Relaxed structures from a DFT study of the reaction O-H* + SiMe3Cl + H2O → O-SiMe3* + HCl + H2O (first ligand exchange) on α-cristobalite SiO2(101) with 4.9 single silanols per nm²

They can include metastable forms and reference structures, such as a clean host or a free molecule. Learned potentials proposed many of the starting structures, and made any amorphous part.

A slab (C3H24O64Si33), relaxed in r2SCAN+rVV10 with the first 40 atoms held:
124
Lattice="12.8567 0 0 -2.0524 12.6918 0 0 0 27.5" pbc="T T F"
H 7.08 2.814 6
H 3.353 5.987 6
H -0.375 9.16 6
H 8.755 12.333 6
H 1.73 0.184 6.474
H 10.859 3.357 6.474
H 7.132 6.53 6.474
H 3.405 9.703 6.474
O 5.86 1.102 7.332
O 2.133 4.275 7.332
O 11.262 7.448 7.332
O 7.535 10.621 7.332
Si 6.589 2.542 7.355
Si 2.862 5.715 7.355
Si -0.866 8.888 7.355
Si 8.264 12.061 7.355
Si 2.254 0.295 7.843
O 9.267 0.518 7.773
Si 11.383 3.467 7.843
O 5.539 3.691 7.773
Si 7.656 6.64 7.843
O 1.812 6.864 7.773
Si 3.929 9.813 7.843
O 10.941 10.037 7.773
O 0 2.816 7.898
O 9.129 5.989 7.898
O 5.402 9.162 7.898
O 1.675 12.335 7.898
Si 5.232 0.017 8.345
O 2.383 1.84 8.29
Si 1.505 3.19 8.345
O 11.512 5.013 8.29
Si 10.634 6.363 8.345
O 7.785 8.186 8.29
Si 6.907 9.536 8.345
O 4.058 11.358 8.29
O 7.806 2.577 8.414
O 4.078 5.75 8.414
O 0.351 8.923 8.414
O 9.481 12.096 8.414
Si 9.107 1.722 8.849
O 10.408 2.677 8.863
Si 5.377 4.89 8.852
O 6.679 5.848 8.863
Si 1.65 8.064 8.854
O 2.952 9.02 8.864
Si 10.78 11.238 8.854
O -0.774 12.194 8.864
O 5.253 0.66 9.821
O 1.526 3.832 9.824
O 10.661 7.012 9.819
O 6.895 10.166 9.833
O 5.189 4.295 10.342
O 8.929 1.156 10.351
O 1.456 7.493 10.354
O 10.589 10.676 10.358
O 0.051 2.186 11.241
O 9.149 5.389 11.22
O 1.726 11.696 11.232
Si 4.566 0.421 11.255
Si 0.845 3.599 11.261
Si 9.966 6.788 11.251
O 5.431 8.56 11.315
Si 6.234 9.966 11.292
O 3.545 1.632 11.572
O -0.169 4.812 11.584
O 8.968 8.015 11.567
O 5.247 11.202 11.624
Si 9.389 1.408 11.883
Si 5.648 4.528 11.879
Si 1.915 7.703 11.895
Si 11.05 10.893 11.897
O 10.846 0.783 12.174
O 9.522 2.98 12.229
O 7.121 3.929 12.151
O 5.76 6.1 12.213
O 3.378 7.084 12.156
O -0.335 10.288 12.154
O 2.033 9.271 12.263
O -1.692 12.46 12.272
O 5.712 0.447 12.393
Si 12.398 1.153 12.389
O 2 3.611 12.396
Si 8.663 4.34 12.363
O 11.115 6.783 12.389
Si 4.923 7.469 12.409
O 7.415 9.984 12.398
Si 1.216 10.656 12.373
Si 3.325 2.743 12.732
Si -0.415 5.924 12.738
Si 8.731 9.111 12.739
O 8.311 0.671 12.834
O 4.593 3.743 12.825
O 0.847 6.93 12.836
O 9.999 10.111 12.846
Si 5.013 12.328 12.767
O -0.217 1.845 13.847
O 8.9 5.028 13.824
O 1.46 11.348 13.834
O 5.123 8.046 13.91
O 2.992 1.994 14.142
O -0.766 5.184 14.147
O 8.397 8.349 14.14
H 3.32 1.093 14.245
H 0.692 1.807 14.177
H 9.81 4.995 14.152
H 8.703 7.44 14.238
H 6.034 8.188 14.198
H 2.354 11.247 14.186
O 4.771 11.645 14.199
H -0.409 4.299 14.284
H 7.716 12.063 14.943
H 7.446 10.383 15.42
H 7.591 1.528 15.729
C 7.228 11.42 15.68
Si 5.4 11.751 15.744
H 4.613 9.479 16.279
C 7.105 0.781 16.361
H 6.033 0.993 16.363
C 4.494 10.466 16.731
H 7.689 11.62 16.651
H 3.424 10.68 16.784
H 7.471 0.921 17.381
H 4.869 10.417 17.756

A slab (C3H24O64Si33), relaxed in r2SCAN+rVV10 with the first 40 atoms held:
124
Lattice="12.8567 0 0 -2.0524 12.6918 0 0 0 27.5" pbc="T T F"
H 7.08 2.814 6
H 3.353 5.987 6
H -0.375 9.16 6
H 8.755 12.333 6
H 1.73 0.184 6.474
H 10.859 3.357 6.474
H 7.132 6.53 6.474
H 3.405 9.703 6.474
O 5.86 1.102 7.332
O 2.133 4.275 7.332
O 11.262 7.448 7.332
O 7.535 10.621 7.332
Si 6.589 2.542 7.355
Si 2.862 5.715 7.355
Si -0.866 8.888 7.355
Si 8.264 12.061 7.355
Si 2.254 0.294 7.843
O 9.266 0.518 7.774
Si 11.383 3.467 7.843
O 5.539 3.691 7.774
Si 7.656 6.64 7.843
O 1.812 6.864 7.774
Si 3.929 9.813 7.843
O 10.942 10.037 7.774
O 0 2.816 7.898
O 9.129 5.989 7.898
O 5.402 9.162 7.898
O 1.675 12.335 7.898
Si 5.232 0.017 8.345
O 2.383 1.84 8.29
Si 1.505 3.19 8.345
O 11.512 5.013 8.29
Si 10.634 6.363 8.345
O 7.785 8.186 8.29
Si 6.907 9.536 8.345
O 4.058 11.358 8.29
O 7.806 2.577 8.414
O 4.078 5.75 8.414
O 0.351 8.923 8.414
O 9.48 12.096 8.414
Si 10.774 11.237 8.848
Si 9.108 1.719 8.853
O 10.408 2.677 8.864
Si 5.378 4.894 8.853
O 6.681 5.848 8.863
Si 1.65 8.065 8.853
O 2.952 9.02 8.864
O -0.775 12.188 8.866
O 5.254 0.63 9.84
O 1.526 3.821 9.83
O 10.667 7.009 9.821
O 6.93 10.182 9.821
O 10.525 10.654 10.332
O 8.935 1.15 10.354
O 5.193 4.334 10.358
O 1.459 7.488 10.35
O 9.224 5.326 11.218
O 5.475 8.518 11.231
Si 4.609 0.399 11.301
O 0.109 2.134 11.26
Si 0.871 3.562 11.278
Si 9.997 6.748 11.258
Si 6.265 9.933 11.265
O 1.737 11.696 11.292
O 3.618 1.632 11.632
O -0.155 4.761 11.625
O 8.964 7.939 11.598
O 5.252 11.138 11.614
Si 9.415 1.357 11.888
Si 5.684 4.549 11.887
Si 1.936 7.697 11.884
Si 11.05 10.823 11.85
O -0.341 10.169 11.987
O 10.885 0.739 12.137
O 7.154 3.931 12.122
O 3.411 7.089 12.122
O 9.536 2.924 12.266
O 5.799 6.114 12.272
O 2.042 9.258 12.278
O -1.658 12.381 12.252
O 5.769 0.401 12.429
Si 12.439 1.08 12.383
O 2.034 3.593 12.403
Si 8.702 4.299 12.365
O 11.155 6.765 12.388
Si 4.951 7.484 12.369
O 7.431 9.936 12.386
Si 1.169 10.618 12.36
Si 8.74 9.061 12.747
O 8.354 0.594 12.832
Si 3.375 2.765 12.763
O 4.637 3.771 12.845
Si -0.381 5.905 12.75
O 0.893 6.898 12.832
O 10.023 10.044 12.831
Si 5.06 12.252 12.781
O 8.919 5.002 13.822
O 5.141 8.188 13.83
O 1.266 11.273 13.821
O -0.178 1.729 13.859
H 0.734 1.705 14.179
O 3.037 2.084 14.204
H 9.813 4.935 14.184
O -0.733 5.221 14.187
H 6.042 8.185 14.183
O 8.398 8.337 14.164
H 4.847 10.579 14.237
O 4.902 11.54 14.227
H 8.724 7.439 14.29
H -0.282 4.402 14.414
H 3.638 1.406 14.529
H 1.295 8.399 15.128
H -1.269 10.064 15.179
H 2.875 9.139 15.377
Si 1.07 10.847 15.418
H -1.218 11.787 15.546
C 1.828 9.17 15.689
C -0.756 10.823 15.775
H 2.952 12.326 16.015
H 3.451 0.414 16.409
C 1.945 12.158 16.407
H 1.788 8.894 16.746
H -0.952 10.604 16.827
H 2.046 11.857 17.453

A slab (C3H24O64Si33), relaxed in r2SCAN+rVV10 with the first 40 atoms held:
124
Lattice="12.8567 0 0 -2.0524 12.6918 0 0 0 27.5" pbc="T T F"
H 7.08 2.814 6
H 3.353 5.987 6
H -0.375 9.16 6
H 8.755 12.333 6
H 1.73 0.184 6.474
H 10.859 3.357 6.474
H 7.132 6.53 6.474
H 3.405 9.703 6.474
O 5.86 1.102 7.332
O 2.133 4.275 7.332
O 11.262 7.448 7.332
O 7.535 10.621 7.332
Si 6.589 2.542 7.355
Si 2.862 5.715 7.355
Si -0.866 8.888 7.355
Si 8.264 12.061 7.355
Si 2.254 0.294 7.843
O 9.266 0.518 7.774
Si 11.383 3.467 7.843
O 5.539 3.691 7.774
Si 7.656 6.64 7.843
O 1.812 6.864 7.774
Si 3.929 9.813 7.843
O 10.942 10.037 7.774
O 0 2.816 7.898
O 9.129 5.989 7.898
O 5.402 9.162 7.898
O 1.675 12.335 7.898
Si 5.232 0.017 8.345
O 2.383 1.84 8.29
Si 1.505 3.19 8.345
O 11.512 5.013 8.29
Si 10.634 6.363 8.345
O 7.785 8.186 8.29
Si 6.907 9.536 8.345
O 4.058 11.358 8.29
O 7.806 2.577 8.414
O 4.078 5.75 8.414
O 0.351 8.923 8.414
O 9.48 12.096 8.414
Si 9.107 1.721 8.85
O 10.408 2.677 8.863
Si 5.378 4.891 8.852
O 6.678 5.848 8.863
Si 1.65 8.065 8.854
O 2.952 9.02 8.864
Si 10.78 11.238 8.854
O -0.775 12.194 8.864
O 5.252 0.662 9.82
O 1.525 3.833 9.823
O 10.662 7.012 9.819
O 6.894 10.167 9.833
O 5.192 4.298 10.344
O 8.93 1.153 10.352
O 1.453 7.492 10.352
O 10.59 10.671 10.356
O 0.055 2.189 11.245
O 9.153 5.39 11.225
O 1.733 11.699 11.238
Si 4.572 0.425 11.257
Si 0.847 3.602 11.263
Si 9.968 6.789 11.251
O 5.438 8.559 11.319
Si 6.238 9.967 11.295
O 3.549 1.635 11.575
O -0.166 4.816 11.588
O 8.972 8.017 11.566
O 5.249 11.2 11.63
Si 9.395 1.404 11.882
Si 5.653 4.529 11.88
Si 1.92 7.702 11.89
Si 11.058 10.889 11.893
O 3.383 7.078 12.143
O -0.327 10.283 12.145
O 10.853 0.779 12.169
O 9.527 2.976 12.224
O 7.126 3.927 12.151
O 5.767 6.1 12.218
O 2.044 9.27 12.257
O -1.682 12.458 12.26
O 5.722 0.456 12.39
Si 12.405 1.148 12.387
O 2.003 3.616 12.396
Si 8.669 4.336 12.364
O 11.118 6.788 12.39
Si 4.925 7.466 12.408
O 7.422 9.986 12.399
Si 1.222 10.652 12.373
Si 3.328 2.748 12.733
Si -0.411 5.931 12.74
Si 8.737 9.112 12.739
O 8.321 0.666 12.837
O 4.597 3.746 12.826
O 0.853 6.934 12.836
O 10.006 10.111 12.844
Si 5.017 12.331 12.77
O 8.907 5.017 13.828
O 1.462 11.335 13.837
O -0.21 1.827 13.85
O 5.108 8.044 13.912
O 2.991 2.003 14.144
O 8.408 8.35 14.139
H 0.7 1.789 14.178
H 9.816 4.981 14.157
O -0.767 5.198 14.151
H 8.726 7.446 14.244
H 6.015 8.183 14.211
H 2.35 11.22 14.199
O 4.766 11.653 14.203
H 3.345 1.115 14.265
H -0.377 4.332 14.315
H 7.715 11.964 14.989
H 7.364 10.294 15.448
H 7.684 1.524 15.694
C 7.188 11.338 15.715
Si 5.379 11.757 15.753
C 7.171 0.811 16.344
H 4.429 9.546 16.288
H 6.111 1.077 16.359
C 4.391 10.537 16.745
H 7.644 11.509 16.693
H 3.341 10.836 16.81
H 7.559 0.947 17.356
H 4.769 10.454 17.767
